Relaxed structures: Pnma PtSi(011) on I4/mmm MoSi2(001)

4 cells of PtSi(011) on 15 of MoSi2(001), with [2-11] along [140]; the film is strained by +0.8% and −2.3% in the plane and +0.8% along its normal. The learned potential PET-MAD placed the film on the substrate, for up to three pairs of terminations. DFT then relaxed up to 6 Å on each side of the interface, with the rest of the substrate held and the rest of the film rigid, and the same atoms of each slab alone.

The interface (45 Mo, 64 Pt and 154 Si atoms), relaxed in r2SCAN+rVV10:
263
Lattice="3.1979 12.7916 0 -12.7916 -3.1979 0 0 0 36" pbc="T T F"
Si -11.19 -1.602 6.567
Si -7.992 -1.602 6.567
Si -11.19 1.596 6.567
Si -7.992 1.596 6.567
Si -4.794 1.596 6.567
Si -1.597 1.596 6.567
Si -7.992 4.794 6.567
Si -4.794 4.794 6.567
Si -1.597 4.794 6.567
Si -7.992 7.992 6.567
Si -4.794 7.992 6.567
Si -1.597 7.992 6.567
Si 1.601 7.992 6.567
Si -1.597 11.19 6.567
Si 1.601 11.19 6.567
Mo -9.594 -0.002 7.806
Mo -6.396 -0.002 7.806
Mo -3.198 -0.002 7.806
Mo -9.594 3.196 7.806
Mo -6.396 3.196 7.806
Mo -3.198 3.196 7.806
Mo 0 3.196 7.806
Mo -9.594 6.394 7.806
Mo -6.396 6.394 7.806
Mo -3.198 6.394 7.806
Mo 0 6.394 7.806
Mo -6.396 9.592 7.806
Mo -3.198 9.592 7.806
Mo 0 9.592 7.806
Mo 3.198 12.79 7.806
Si -11.192 -1.6 9.062
Si -7.994 -1.6 9.062
Si -11.192 1.598 9.062
Si -7.994 1.598 9.062
Si -4.796 1.598 9.062
Si -1.599 1.598 9.062
Si -7.994 4.795 9.062
Si -4.796 4.795 9.062
Si -1.599 4.795 9.062
Si -7.994 7.993 9.062
Si -4.796 7.993 9.062
Si -1.599 7.993 9.062
Si 1.599 7.993 9.062
Si -1.599 11.191 9.062
Si 1.599 11.191 9.062
Si -9.594 0 10.366
Si -6.396 0 10.366
Si -3.198 0 10.366
Si 0 0 10.366
Si -9.594 3.198 10.366
Si -6.396 3.198 10.366
Si -3.198 3.198 10.366
Si 0 3.198 10.366
Si -9.594 6.396 10.366
Si -6.396 6.396 10.366
Si -3.198 6.396 10.366
Si 0 6.396 10.366
Si -6.396 9.594 10.366
Si -3.198 9.594 10.366
Si 0 9.594 10.366
Mo -11.193 -1.599 11.637
Mo -7.995 -1.599 11.637
Mo -11.193 1.599 11.637
Mo -7.995 1.599 11.637
Mo -4.797 1.599 11.637
Mo -1.599 1.599 11.637
Mo -7.995 4.797 11.637
Mo -4.797 4.797 11.637
Mo -1.599 4.797 11.637
Mo -7.995 7.995 11.637
Mo -4.797 7.995 11.637
Mo -1.599 7.995 11.637
Mo 1.599 7.995 11.637
Mo -1.599 11.193 11.637
Mo 1.599 11.193 11.637
Si -3.213 3.188 12.947
Si 0.003 3.209 12.932
Si -9.581 6.393 12.923
Si -6.406 6.382 12.945
Si -3.204 6.397 12.929
Si 0.006 6.396 12.915
Si -6.39 9.596 12.922
Si -0.005 9.594 12.944
Si 3.191 12.784 12.927
Si -9.577 -0.002 12.957
Si -6.396 -0.004 12.965
Si -3.203 0.014 12.955
Si -9.584 3.192 12.963
Si -6.396 3.196 12.975
Si -3.199 9.607 12.956
Si -11.207 -1.586 14.205
Si -1.609 4.812 14.198
Si -7.993 7.979 14.22
Si -4.784 7.994 14.233
Si 1.608 7.987 14.203
Si 1.566 11.213 14.243
Si -7.99 -1.598 14.306
Si -11.143 1.592 14.301
Si -7.989 1.598 14.337
Si -1.593 1.613 14.277
Si -7.975 4.752 14.34
Si -4.811 4.788 14.294
Si -1.618 8.023 14.258
Si -1.589 11.214 14.306
Si -4.824 1.597 14.357
Mo -0.011 0.032 15.45
Mo -9.614 6.38 15.441
Mo -0.01 6.428 15.43
Mo -3.181 3.192 15.498
Mo 0.053 3.234 15.55
Mo -6.375 6.398 15.503
Mo -3.217 6.422 15.531
Mo -6.422 9.578 15.477
Mo 0.005 9.605 15.475
Mo -9.59 -0.078 15.582
Mo -9.613 3.176 15.615
Mo -3.2 9.581 15.558
Mo -6.376 0.008 15.71
Mo -3.17 -0.028 15.704
Mo -6.399 3.193 15.696
Si -1.606 4.826 16.643
Si -11.204 -1.717 16.688
Si -8.099 8.025 16.749
Si 1.536 7.985 16.678
Si -4.959 8.053 16.769
Si 1.852 11.205 16.802
Si -8.052 -1.76 16.948
Si -8.142 1.322 16.903
Si -1.434 7.884 16.914
Si -1.643 11.08 16.881
Si -1.521 1.718 16.963
Si -4.608 1.784 16.977
Si -11.403 1.947 16.972
Si -4.658 4.717 16.958
Si -7.987 5.526 17.125
Si -7.998 3.382 18.033
Si 0.659 3.186 18.121
Si -3.508 6.777 18.075
Si -3.053 -0.68 18.25
Si -6.841 9.328 18.248
Si -6.173 0.429 18.27
Pt -9.959 -0.91 18.715
Si 1.953 8.704 18.765
Si -1.922 4.767 18.883
Pt -5.849 2.804 19.015
Pt -5.731 7.441 19.232
Pt -4.555 10.057 19.242
Pt 2.185 11.075 19.229
Pt -1.575 7.224 19.334
Pt -1.223 2.431 19.381
Pt -10.008 3.31 19.425
Pt -1.952 11.364 19.375
Pt -4.277 5.051 19.489
Pt -8.11 1.247 19.562
Pt -8.525 5.807 19.573
Pt -11.961 -2.716 19.653
Pt 0.328 5.055 19.722
Pt -3.744 0.992 19.761
Pt -0.012 9.45 19.847
Si -6.45 4.95 20.334
Si -7.992 7.964 20.324
Si -2.474 9.16 20.289
Si -10.328 0.945 20.355
Si -7.33 -0.8 20.465
Si -1.524 0.258 20.454
Si -3.325 3.176 20.497
Si 0.681 7.287 20.496
Si -10.538 -1.538 21.232
Si -6.55 2.418 21.344
Si -5.453 8.289 21.395
Si -4.718 -0.479 21.547
Si -0.693 3.497 21.509
Si -9.469 4.273 21.509
Si -2.525 6.53 21.464
Si 1.47 10.492 21.501
Pt -5.266 10.553 22.228
Pt 0.045 1.356 22.346
Pt -4.739 6.144 22.326
Pt -4.423 1.783 22.377
Pt -8.751 2.123 22.359
Pt -0.395 5.745 22.399
Pt -9.19 6.522 22.361
Pt -0.797 10.184 22.43
Pt -11.158 0.537 22.649
Pt -3.226 8.617 22.616
Pt -7.559 8.883 22.642
Pt -2.37 -0.219 22.723
Pt -6.805 0.121 22.727
Pt -2.77 4.142 22.705
Pt -7.155 4.557 22.653
Pt 1.205 8.117 22.723
Si -9.06 -0.206 23.53
Si -10.852 2.772 23.538
Si -5.04 3.845 23.545
Si -6.84 6.79 23.519
Si -1.077 7.86 23.533
Si -9.803 8.631 23.537
Si -2.061 2.008 23.555
Si -2.907 10.789 23.559
Si -5.249 1.208 24.557
Si 0.536 2.208 24.554
Si -8.258 3.008 24.554
Si -1.251 5.205 24.557
Si -10.045 6.004 24.557
Si -4.261 7.005 24.554
Si -6.048 10.002 24.557
Si -0.264 11.003 24.554
Pt -3.14 0.458 25.438
Pt -7.504 0.896 25.431
Pt 0.858 4.455 25.438
Pt -3.507 4.893 25.431
Pt -7.936 5.255 25.438
Pt 0.491 8.891 25.431
Pt -3.939 9.252 25.438
Pt -8.304 9.69 25.431
Pt -5.52 -1.123 25.753
Pt -9.913 -0.726 25.753
Pt -1.522 2.875 25.753
Pt -5.916 3.271 25.753
Pt -10.316 3.674 25.753
Pt -1.919 7.269 25.753
Pt -6.319 7.672 25.753
Pt 2.079 11.266 25.753
Si -7.763 -1.42 26.621
Si -0.826 0.721 26.619
Si -9.62 1.52 26.619
Si -3.766 2.578 26.621
Si -5.623 5.517 26.619
Si 0.231 6.575 26.621
Si -8.563 7.374 26.621
Si -1.625 9.515 26.619
Si -10.994 -2.197 27.721
Si -4.045 -0.045 27.723
Si -6.997 1.801 27.721
Si -0.047 3.953 27.723
Si -8.842 4.752 27.723
Si -2.999 5.798 27.721
Si -4.844 8.749 27.723
Si 0.998 9.795 27.721
Pt -6.331 -0.377 28.469
Pt -10.663 0.087 28.471
Pt -2.334 3.62 28.469
Pt -6.665 4.084 28.471
Pt 1.663 7.618 28.469
Pt -2.668 8.081 28.471
Pt -7.131 8.417 28.469
Pt 1.329 12.079 28.471
Pt -8.722 -1.919 28.742
Pt -0.328 1.683 28.74
Pt -4.725 2.079 28.742
Pt -9.122 2.482 28.74
Pt -0.728 6.076 28.742
Pt -5.125 6.48 28.74
Pt -9.522 6.875 28.742
Pt -1.127 10.477 28.74
Si -8.365 0.359 29.556
Si -2.601 1.323 29.561
Si -11.395 2.123 29.561
Si -4.368 4.356 29.556
Si -7.398 6.12 29.561
Si -0.371 8.354 29.556
Si -9.165 9.153 29.556
Si -3.4 10.117 29.561

The strained slab of Pnma PtSi(011) alone (64 Pt and 64 Si atoms), relaxed in r2SCAN+rVV10:
128
Lattice="3.1979 12.7916 0 -12.7916 -3.1979 0 0 0 24" pbc="T T F"
Si -11.687 -0.364 6.391
Si -5.887 0.641 6.391
Si -7.69 3.634 6.391
Si -1.89 4.638 6.391
Si -3.693 7.631 6.391
Si 2.108 8.636 6.391
Si -6.687 9.435 6.391
Si 0.305 11.628 6.391
Pt -9.565 -1.105 7.342
Pt -1.148 2.514 7.34
Pt -5.567 2.893 7.342
Pt -9.942 3.314 7.34
Pt -1.57 6.89 7.342
Pt -5.945 7.311 7.34
Pt 2.428 10.887 7.342
Pt -1.948 11.309 7.34
Pt -11.954 -2.62 7.55
Pt -3.63 0.906 7.551
Pt -7.957 1.377 7.55
Pt 0.368 4.904 7.551
Pt -3.959 5.374 7.55
Pt -8.427 5.703 7.551
Pt 0.038 9.372 7.55
Pt -4.429 9.701 7.551
Si -7.29 -0.804 8.278
Si -1.45 0.24 8.279
Si -10.244 1.04 8.28
Si -3.292 3.194 8.278
Si -6.247 5.037 8.279
Si 0.705 7.191 8.278
Si -8.089 7.991 8.278
Si -2.249 9.034 8.279
Si -10.554 -1.603 9.424
Si -4.648 -0.493 9.422
Si -6.556 2.394 9.424
Si -0.651 3.504 9.422
Si -9.445 4.303 9.422
Si -2.559 6.392 9.424
Si -5.448 8.301 9.422
Si 1.439 10.389 9.424
Pt 0.008 1.348 10.323
Pt -4.401 1.734 10.326
Pt -8.786 2.148 10.323
Pt -0.403 5.731 10.326
Pt -4.788 6.145 10.323
Pt -9.197 6.53 10.326
Pt -0.791 10.143 10.323
Pt -5.2 10.528 10.326
Pt -2.366 -0.252 10.576
Pt -6.8 0.113 10.573
Pt -11.161 0.548 10.576
Pt -2.802 4.111 10.573
Pt -7.163 4.545 10.576
Pt 1.195 8.108 10.573
Pt -3.166 8.542 10.576
Pt -7.599 8.907 10.573
Si -9.039 -0.168 11.474
Si -2.087 1.99 11.474
Si -10.881 2.789 11.474
Si -5.042 3.829 11.474
Si -6.884 6.786 11.474
Si -1.044 7.827 11.474
Si -2.886 10.784 11.474
Si 2.953 11.824 11.474
Si -5.258 1.21 12.496
Si 0.526 2.211 12.493
Si -8.268 3.01 12.493
Si -1.261 5.207 12.496
Si -10.055 6.007 12.496
Si -4.271 7.008 12.493
Si -6.058 10.004 12.496
Si -0.274 11.005 12.493
Pt -3.149 0.46 13.377
Pt -7.514 0.899 13.37
Pt 0.848 4.458 13.377
Pt -3.517 4.896 13.37
Pt -7.946 5.257 13.377
Pt 0.481 8.893 13.37
Pt -3.949 9.255 13.377
Pt -8.314 9.693 13.37
Pt -5.529 -1.12 13.693
Pt -9.923 -0.724 13.692
Pt -1.532 2.877 13.693
Pt -5.926 3.274 13.692
Pt -10.326 3.677 13.693
Pt -1.929 7.271 13.692
Pt -6.329 7.674 13.693
Pt 2.069 11.268 13.692
Si -7.773 -1.417 14.561
Si -0.836 0.723 14.558
Si -9.63 1.523 14.558
Si -3.776 2.58 14.561
Si -5.633 5.52 14.558
Si 0.222 6.578 14.561
Si -8.573 7.377 14.561
Si -1.635 9.518 14.558
Si -11.004 -2.194 15.661
Si -4.054 -0.042 15.662
Si -7.006 1.803 15.661
Si -0.057 3.955 15.662
Si -8.851 4.755 15.662
Si -3.009 5.801 15.661
Si -4.854 8.752 15.662
Si 0.988 9.798 15.661
Pt -6.341 -0.374 16.409
Pt -10.673 0.089 16.41
Pt -2.344 3.623 16.409
Pt -6.675 4.087 16.41
Pt 1.653 7.62 16.409
Pt -2.678 8.084 16.41
Pt -7.141 8.42 16.409
Pt 1.32 12.081 16.41
Pt -8.732 -1.916 16.682
Pt -0.338 1.685 16.68
Pt -4.735 2.081 16.682
Pt -9.132 2.485 16.68
Pt -0.738 6.079 16.682
Pt -5.134 6.482 16.68
Pt -9.532 6.878 16.682
Pt -1.137 10.48 16.68
Si -8.375 0.361 17.495
Si -2.611 1.326 17.5
Si -11.405 2.125 17.5
Si -4.378 4.359 17.495
Si -7.408 6.122 17.5
Si -0.38 8.356 17.495
Si -9.175 9.156 17.495
Si -3.41 10.12 17.5
